Relaxed structures: amorphous La86Sc14 oxide

A learned potential made each cell by melting and quenching, and DFT then relaxed it at 0 K.

A cell of the glass, with its volume free (La34O60Sc6), relaxed in r2SCAN+rVV10:
100
Lattice="11.8005 0 0 0 11.8005 0 0 0 11.8005" pbc="T T T"
Sc 3.223 4.564 0.012
O 10.066 2.834 0.07
O 8.952 5.787 0.111
O 2.919 9.123 0.198
O 6.919 3.537 0.357
La 11.262 6.3 0.356
O 8.601 9.812 0.5
O 11.123 11.403 0.646
O 5.052 0.734 0.7
La 0.387 1.729 0.721
O 2.269 3.055 0.985
La 7.557 7.522 1.063
O 0.138 8.444 1.053
La 6.655 10.944 1.561
La 8.728 3.9 1.792
O 3.475 5.488 1.77
O 8.317 0.84 1.893
La 3.517 1.051 2.212
O 11.188 4.811 2.197
La 10.275 9.781 2.169
La 2.237 8.313 2.393
O 9.524 7.537 2.49
O 7.114 5.783 2.582
O 6.695 8.935 2.821
O 3.011 10.525 2.99
O 1.008 1.638 3.139
La 1.771 4.086 3.113
O 5.516 0.218 3.447
La 5.071 5.35 3.436
O 3.939 2.975 3.634
O 4.024 7.556 3.817
O 1.387 6.491 3.857
O 0.403 9.622 3.949
O 8.506 3.088 4.208
La 7.656 0.856 4.288
La 11 6.163 4.275
La 7.848 7.52 4.388
La 4.858 9.76 4.417
O 9.107 10.647 4.369
La 1.566 11.638 4.545
O 0.303 4.049 5.028
La 10.579 2.299 5.193
Sc 10.803 9.901 5.303
O 9.927 8.101 5.391
O 6.275 6.045 5.481
O 11.409 0.096 5.681
La 4.264 1.828 5.762
La 2.82 6.718 5.796
O 6.702 8.944 5.777
O 3.428 11.325 5.864
O 3.14 4.478 6.137
O 6.146 0.038 6.214
O 9.552 5.553 6.209
O 8.765 1.081 6.513
La 7.631 4.358 6.53
O 3.969 8.761 6.467
Sc 1.3 3.671 6.795
La 8.19 10.317 6.771
O 2.177 1.916 6.859
O 5.764 2.911 7.082
O 0.853 6.807 7.113
O 11.107 9.671 7.301
O 11.248 2.699 7.357
Sc 4.689 10.778 7.436
La 5.889 7.659 7.577
La 10.343 7.295 7.668
La 1.842 9.196 7.842
La 11.081 0.224 8.075
O 8.282 8.289 8.121
La 7.058 1.244 8.246
O 6.349 5.494 8.199
La 4.261 4.41 8.45
O 6.451 10.369 8.383
O 3.391 6.6 8.452
O 4.359 0.552 8.574
O 1.682 4.088 8.761
O 8.287 3.393 8.877
O 1.37 11.142 8.965
O 3.958 9.445 9.059
Sc 1.343 6.154 9.194
O 9.126 11.437 9.193
La 2.246 1.607 9.317
La 10.57 3.581 9.442
O 11.11 5.85 9.6
O 1.093 8.185 9.672
O 11.713 1.592 10.041
La 7.699 9.544 10.088
O 4.11 2.817 10.41
La 7.202 5.148 10.364
O 6.661 7.417 10.496
O 6.899 0.79 10.592
O 4.78 5.36 10.731
La 4.106 7.633 10.662
La 4.245 11.094 10.7
O 1.817 5.824 11.177
La 0.942 10.06 11.208
Sc 5.748 2.188 11.404
La 9.161 0.717 11.461
O 5.796 9.706 11.594
O 2.214 0.318 11.672

A cell of the glass, with its volume free (La35O60Sc5), relaxed in r2SCAN+rVV10:
100
Lattice="11.9582 0 0 0 11.9582 0 0 0 11.9582" pbc="T T T"
O 5.216 4.886 0.01
La 0.859 7.461 0.01
O 3.295 7.516 0.133
O 8.451 9.252 0.108
O 11.791 0.174 0.345
O 1.829 4.803 0.271
La 4.952 2.534 0.393
Sc 11.686 4.356 0.432
O 11.396 9.28 0.468
Sc 3.559 5.694 0.674
O 9.83 3.598 0.938
Sc 10.495 1.63 1.017
La 6.215 9.815 1.122
O 6.985 3.409 1.183
O 8.363 6.246 1.297
O 2.981 1.188 1.401
La 1.285 10.582 1.5
Sc 6.596 5.485 1.566
O 0.252 2.719 1.708
O 11.431 6.012 1.742
La 9.7 8.102 1.732
O 3.967 10.165 1.912
O 5.78 7.431 2.074
O 6.333 0.005 2.292
O 1.492 8.34 2.369
O 9.479 0.758 2.515
O 3.386 5.537 2.63
O 7.864 9.269 2.829
La 2.282 3.011 2.852
La 7.427 2.188 3.039
La 9.687 4.894 3.117
La 3.755 8.158 3.085
O 4.676 2.556 3.162
La 4.258 0.028 3.357
La 1.19 6.17 3.398
O 6.969 5.048 3.541
O 0.641 11.273 3.452
O 9.571 7.182 4.019
La 7.165 7.451 4.08
La 7.912 11.037 4.21
O 9.34 2.923 4.272
La 11.055 1.085 4.385
O 1.298 2.117 4.58
O 11.554 5.107 4.627
O 3.575 9.929 4.669
La 5.05 4.19 5.007
O 1.332 7.556 5.218
O 5.815 11.658 5.184
O 6.738 2.444 5.25
O 2.672 4.785 5.301
La 1.283 9.998 5.274
O 5.028 7.234 5.385
O 9.774 11.398 5.396
O 7.453 9.165 5.821
La 10.941 7.042 6.019
La 0.699 3.686 6.218
La 5.065 9.715 6.545
Sc 5.959 1.157 6.603
O 10.804 2.183 6.636
La 8.619 3.197 6.574
O 9.225 5.51 6.716
La 2.932 6.706 6.744
O 11.524 9.217 6.842
O 1.716 11.531 6.928
O 6.231 4.732 7.015
O 4.564 2.552 7.178
La 7.194 6.74 7.263
La 9.448 10.186 7.414
O 7.586 1.115 7.733
O 0.379 5.666 7.705
O 3.064 8.857 7.66
O 5.063 11.727 7.963
La 2.946 1.093 8.129
O 1.196 2.727 8.345
O 9.187 7.9 8.323
O 5.853 8.188 8.45
La 0.997 10.098 8.672
La 10.992 1.724 8.924
O 9.465 3.472 8.964
La 10.052 5.744 9.013
O 3.551 5.805 8.962
La 5.235 4.094 9.058
O 10.902 11.266 9.063
O 8.265 10.427 9.463
La 6.65 0.036 9.619
O 7.623 5.762 9.596
La 1.56 4.627 9.67
La 3.921 8.306 9.916
O 2.035 11.857 9.93
O 1.602 8.464 10.129
La 7.558 8.28 10.153
O 3.44 2.855 10.333
O 6.323 2.276 10.506
O 11.886 2.994 10.832
O 11.559 5.774 10.808
O 5.716 9.79 10.84
La 8.322 3.432 11.088
La 10.013 10.884 11.202
O 9.301 1.231 11.26
La 1.628 1.537 11.474

A cell of the glass, with its volume free (La34O60Sc6), relaxed in r2SCAN+rVV10:
100
Lattice="11.76 0 0 0 11.76 0 0 0 11.76" pbc="T T T"
Sc 1.636 4.415 0.03
O 11.332 11.754 0.034
O 4.741 1.15 0.084
O 1.711 2.382 0.136
O 3.509 9.539 0.07
La 10.932 6.762 0.181
O 7.588 3 0.309
O 8.46 11.59 0.617
O 0.629 8.721 0.797
La 2.56 7.417 0.974
Sc 4.42 11.132 0.982
La 7.329 9.431 1.174
La 9.439 1.999 1.344
La 5.357 2.976 1.444
O 1.05 5.595 1.556
La 10.559 10.148 1.7
O 2.54 11.6 1.67
La 7.816 5.838 1.876
Sc 1.829 1.763 2.115
O 9.978 6.9 2.356
O 11.686 2.453 2.529
O 9.14 4.028 2.519
O 5.496 10.52 2.586
O 3.41 2.829 2.811
O 5.971 4.719 2.831
O 6.872 7.775 2.995
O 8.697 9.894 3.077
O 2.907 8.164 3.211
O 6.137 1.798 3.322
La 11.207 4.824 3.4
O 9.026 1.397 3.556
O 11.546 10.746 3.596
La 1.968 10.396 3.741
O 1.791 0.926 4.097
La 5.101 8.75 4.159
La 7.475 11.612 4.215
La 7.684 3.434 4.374
La 4.106 4.736 4.412
La 9.034 7.889 4.409
La 11.207 1.167 4.481
La 4.154 1.234 4.575
O 1.711 4.954 4.727
O 8.505 5.636 4.702
La 1.674 7.189 5.142
O 10.823 3.583 5.367
O 11.055 6.887 5.391
O 3.801 10.719 5.4
O 4.117 6.972 5.577
O 5.947 4.653 5.787
O 6.744 9.625 5.809
O 6.053 0.955 6.033
O 9.23 11.35 6.039
O 3.609 2.971 6.081
O 1.078 9.289 6.111
La 1.292 3.557 6.628
O 0.341 1.392 6.708
O 8.162 3.137 6.832
La 9.532 5.205 6.766
O 8.577 7.751 6.86
La 6.082 6.669 6.962
Sc 8.377 9.92 7.129
La 5.794 2.96 7.423
La 5.285 10.878 7.382
La 9.709 1.505 7.478
O 1.063 6.036 7.587
La 11.308 8.115 7.596
La 1.332 11.216 7.561
O 10.69 3.659 8.339
O 4.588 5.565 8.418
O 4.998 8.651 8.564
O 9.678 9.311 8.622
O 7.529 11.037 8.575
O 7.487 5.614 8.683
O 4.98 0.914 8.761
La 2.826 7.153 8.788
O 11.203 11.725 8.805
O 1.375 9.176 9.045
O 1.641 3.531 9.189
O 10.421 6.457 9.169
Sc 0.181 5.07 9.271
O 2.063 0.462 9.594
La 8.382 7.571 9.704
O 6.052 3.186 9.789
O 9.16 1.633 9.889
La 3.512 2.251 10.094
La 8.703 3.989 10.109
La 0.077 1.908 10.184
La 9.577 10.939 10.248
La 6.735 0.88 10.491
La 5.489 5.42 10.467
O 1.327 6.169 10.613
Sc 5.043 8.845 10.574
O 3.917 7.15 10.799
O 11.247 4.159 11.095
La 1.498 10.482 11.083
O 6.536 7.715 11.281
O 8.705 5.875 11.446
O 5.925 10.513 11.355
O 3.728 4.325 11.648
O 9.434 8.832 11.595

A cell of the glass, with its volume free (La35O60Sc5), relaxed in r2SCAN+rVV10:
100
Lattice="11.7958 0 0 0 11.7958 0 0 0 11.7958" pbc="T T T"
O 2.532 2.871 0.054
O 11.353 3.177 0.057
La 5.976 11.16 0.395
O 10.636 5.754 0.486
O 2.014 6.112 0.467
O 4.303 8.272 0.699
O 1.746 10.336 0.775
O 7.91 9.379 0.984
La 2.66 0.759 1.229
La 10.072 1.662 1.348
O 11.118 8.495 1.267
La 3.529 4.472 1.429
La 9.063 7.107 1.351
La 6.875 2.865 1.639
O 4.64 2.486 1.828
O 7.51 0.56 2.045
La 0.175 4.507 1.985
O 9.952 11.136 2.002
La 5.956 7.35 2.089
La 2.378 7.906 2.067
O 0.445 0.986 2.237
O 7.177 5.323 2.295
O 4.351 11.597 2.536
La 0.224 10.342 2.56
Sc 8.124 10.652 2.753
O 10.157 3.604 2.983
O 3.964 6.395 2.979
O 2.191 3.44 3.33
O 0.987 6.32 3.356
O 6.522 9.286 3.407
O 9.043 7.131 3.682
O 2.276 9.267 4.014
La 4.432 1.898 4.12
O 6.684 2.858 4.058
La 8.096 4.854 4.376
La 4.633 10.272 4.366
La 0.59 1.698 4.494
O 8.43 10.963 4.734
O 0.025 11.206 4.684
La 2.735 5.244 4.813
La 11.24 7.027 5.013
O 2.545 0.587 5.194
O 10.186 1.573 5.393
La 7.877 8.541 5.41
O 5.522 0.29 5.551
La 7.689 1.36 5.652
O 10.1 9.083 5.821
Sc 10.15 11.257 5.825
O 3.827 3.337 5.886
O 0.783 5.142 6.091
O 9.771 5.71 6.104
O 6.664 6.305 6.062
La 1.601 10.12 6.12
O 5.632 9.16 6.312
O 8.072 3.516 6.573
La 10.622 3.509 6.833
O 3.783 6.28 6.916
O 0.638 7.976 6.968
O 0.623 2.131 7.224
Sc 5.36 7.452 7.346
O 11.523 10.844 7.318
La 2.867 1.486 7.405
O 8.904 0.314 7.605
La 5.182 4.172 7.551
La 8.179 5.616 7.825
O 8.209 8.103 7.812
O 3.137 10.893 7.822
La 1.689 6.191 8.016
La 10.559 8.847 8.146
La 5.522 10.864 8.064
O 5.145 1.461 8.345
La 11.191 0.631 8.921
O 3.188 3.888 8.887
O 5.999 6.199 8.943
O 10.115 3.063 9.091
O 5.044 8.686 9.077
O 6.651 3.604 9.323
O 1.637 0.978 9.636
La 7.965 1.636 9.616
O 0.039 5.415 9.589
O 2.127 7.84 9.802
O 8.685 5.761 10.041
La 7.392 8.333 10.019
O 11.685 10.219 9.966
O 7.049 10.733 10.05
La 1.16 3.283 10.107
La 2.27 10.405 10.145
O 9.75 8.274 10.404
La 4.562 2.36 10.484
La 4.189 6.976 10.608
Sc 10.022 4.408 10.742
Sc 6.967 4.974 10.796
O 9.755 0.701 10.956
La 0.187 7.323 11.115
O 3.982 0.015 11.167
O 6.457 1.485 11.425
O 8.372 3.587 11.641
O 5.086 4.605 11.551
La 9.864 10.254 11.578
O 6.721 6.885 11.705

A cell of the glass, with its volume free (La34O60Sc6), relaxed in r2SCAN+rVV10:
100
Lattice="11.7857 0 0 0 11.7857 0 0 0 11.7857" pbc="T T T"
O 3.14 0.757 0.481
O 8.268 2.306 0.524
O 4.758 9.799 0.468
La 0.979 7.5 0.741
La 4.088 5.691 0.758
O 8.432 5.112 0.92
La 9.122 9.396 1.046
O 1.649 5.337 1.127
O 5.681 3.561 1.227
La 5.681 0.854 1.465
O 7.825 11.35 1.523
O 0.445 0.96 1.573
O 10.595 6.945 1.598
La 2.928 10.467 1.585
La 2.279 2.643 1.713
La 10.556 2.722 1.727
Sc 7.555 3.602 1.907
O 3.222 7.725 2.048
O 7.57 8.046 2.181
La 5.489 8.725 2.646
O 3.964 1.783 3.03
O 0.406 3.582 3.042
La 8.819 6.29 3.041
O 5.119 10.983 3.044
O 3.573 4.603 3.068
O 6.92 2.039 3.217
O 10.28 10.032 3.181
Sc 5.103 3.415 3.373
O 9.229 3.839 3.522
O 6.748 4.785 3.543
La 1.571 5.621 3.545
La 8.344 11.742 3.743
O 10.271 1.269 3.756
La 0.201 11.551 3.801
O 2.374 10.473 3.951
La 3.888 0.266 4.817
Sc 7.762 3.17 4.777
O 5.255 7.893 4.836
O 0.948 7.428 5.054
La 11.219 2.936 5.34
O 8.577 7.149 5.318
La 10.467 8.729 5.342
O 1.464 1.392 5.384
O 5.314 3.106 5.384
O 1.209 4.432 5.521
O 8.449 10.241 5.548
La 5.871 5.755 5.572
La 3.036 8.639 5.643
O 8.131 1.447 5.789
O 5.006 10.388 5.953
O 11.234 10.766 6.107
La 3.066 3.347 6.447
O 3.807 5.514 6.377
O 7.67 4.237 6.451
La 6.793 9.005 6.593
La 0.885 6.105 7.135
O 2.716 10.327 7.179
La 9.103 11.704 7.238
O 10.747 4.494 7.307
O 4.026 1.233 7.403
O 10.82 1.543 7.357
La 8.885 6.023 7.439
O 10.846 7.509 7.394
La 1.071 0.185 7.505
La 6.431 2.156 7.509
O 6.436 6.764 7.72
O 2.608 7.566 7.789
Sc 4.592 11.064 7.821
O 6.651 11.588 7.969
O 8.531 8.831 8.284
O 2.311 4.4 8.458
La 4.251 5.896 8.792
O 5.312 3.566 9.019
O 5.137 9.234 8.994
O 8.341 2.076 9.127
La 10.409 3.082 9.071
O 0.534 10.336 9.146
La 10.583 8.743 9.409
La 2.584 9.074 9.484
O 1.076 1.71 9.66
O 3.575 11.281 9.675
O 8.838 5.164 9.758
La 3.646 1.852 10.047
La 7.056 7.877 9.982
O 11.671 6.732 10.527
La 1.297 4.693 10.573
Sc 5.368 10.602 10.587
La 7.012 3.973 10.66
O 2.853 6.698 10.691
O 5.758 5.969 10.792
La 8.196 0.384 10.886
O 5.819 0.837 10.873
O 7.264 10.005 10.907
O 9.141 7.782 11.044
O 10.161 10.867 11.051
La 0.545 11.76 11.123
O 10.971 3.94 11.393
O 3.164 3.642 11.498
Sc 9.896 5.896 11.468
O 1.441 9.655 11.783

A cell of the glass, with its volume free (La34O60Sc6), relaxed in r2SCAN+rVV10:
100
Lattice="11.907 0 0 0 11.907 0 0 0 11.907" pbc="T T T"
O 0.167 0.835 0.153
La 5.546 2.43 0.387
O 7.892 2.479 0.395
O 4.272 4.794 0.943
O 10.336 5.336 0.881
O 5.79 11.683 0.924
O 7.373 5.55 0.989
O 8.834 8.763 1.044
O 3.058 1.74 1.33
O 1.241 5.268 1.748
O 10.404 2.496 1.838
O 5.498 7.459 1.789
La 2.944 7.138 2.004
La 3.688 11.357 2.006
La 11.267 9.316 2.098
Sc 11.471 4.232 2.193
La 7.701 10.833 2.184
Sc 5.769 5.425 2.257
La 9.02 6.673 2.391
O 10.034 11.313 2.41
La 0.081 0.882 2.579
La 8.323 3.167 2.602
La 2.913 3.708 2.648
O 1.257 10.765 2.624
O 5.88 3.361 2.698
O 3.768 9.168 3.087
O 7.576 1.013 3.28
O 1.055 7.91 3.325
O 0.775 3.007 3.381
O 10.504 5.043 3.71
O 4.111 5.871 3.665
O 7.24 5.964 3.737
O 10.188 8.152 3.857
O 7.247 9.599 4.073
La 5.547 7.991 4.247
O 4.001 0.088 4.374
La 2.06 9.676 4.579
La 5.695 1.979 4.708
O 3.571 3.098 4.788
La 11.839 6.687 4.946
O 8.889 3.009 4.995
La 9.101 0.58 5.095
O 11.588 0.98 5.087
La 11.294 3.274 5.4
La 2.365 1.414 5.908
La 7.717 5.027 5.927
La 8.889 8.78 5.86
O 1.324 4.921 5.967
La 3.905 5.09 6.007
O 3.938 8.91 6.091
O 7.05 0.479 6.212
O 5.863 3.685 6.296
O 5.884 6.647 6.304
O 9.468 6.575 6.398
O 0.878 8.34 6.357
La 5.163 11.058 6.354
O 9.859 10.69 6.475
O 1.936 11.097 6.547
O 4.327 1.197 7.033
O 7.009 9.547 7.175
O 9.665 1.297 7.446
O 10.76 4.303 7.458
Sc 2.614 9.475 7.635
La 11.632 11.741 7.65
O 0.911 1.983 7.747
Sc 0.301 8.035 8.223
La 5.569 8.058 8.16
Sc 9.547 3.047 8.308
La 1.131 4.273 8.321
O 3.589 4.409 8.276
O 10.184 8.317 8.317
La 8.149 11.408 8.329
O 8.218 4.566 8.373
Sc 9.76 6.234 8.402
La 5.457 2.671 8.503
O 4.267 10.118 8.602
O 2.357 7.823 8.782
O 0.8 9.926 8.877
O 11.719 6.237 9.123
O 6.783 0.913 9.431
O 9.94 11.347 9.89
O 9.995 3.057 10.212
O 8.78 6.793 10.208
O 5.358 7.07 10.196
O 7.167 9.686 10.321
O 4.224 1.606 10.428
O 5.901 3.937 10.531
La 9.698 9.054 10.517
La 5.27 11.304 10.478
La 3.868 5.347 10.571
O 1.641 4.073 10.666
La 1.946 9.198 10.805
La 8.167 4.559 10.912
La 2.044 1.67 11.095
La 0.285 5.977 11.495
La 9.875 1.238 11.562
O 3.156 10.928 11.626
O 2.437 7.083 11.66
La 6.771 7.798 11.771
O 11.739 8.494 11.756
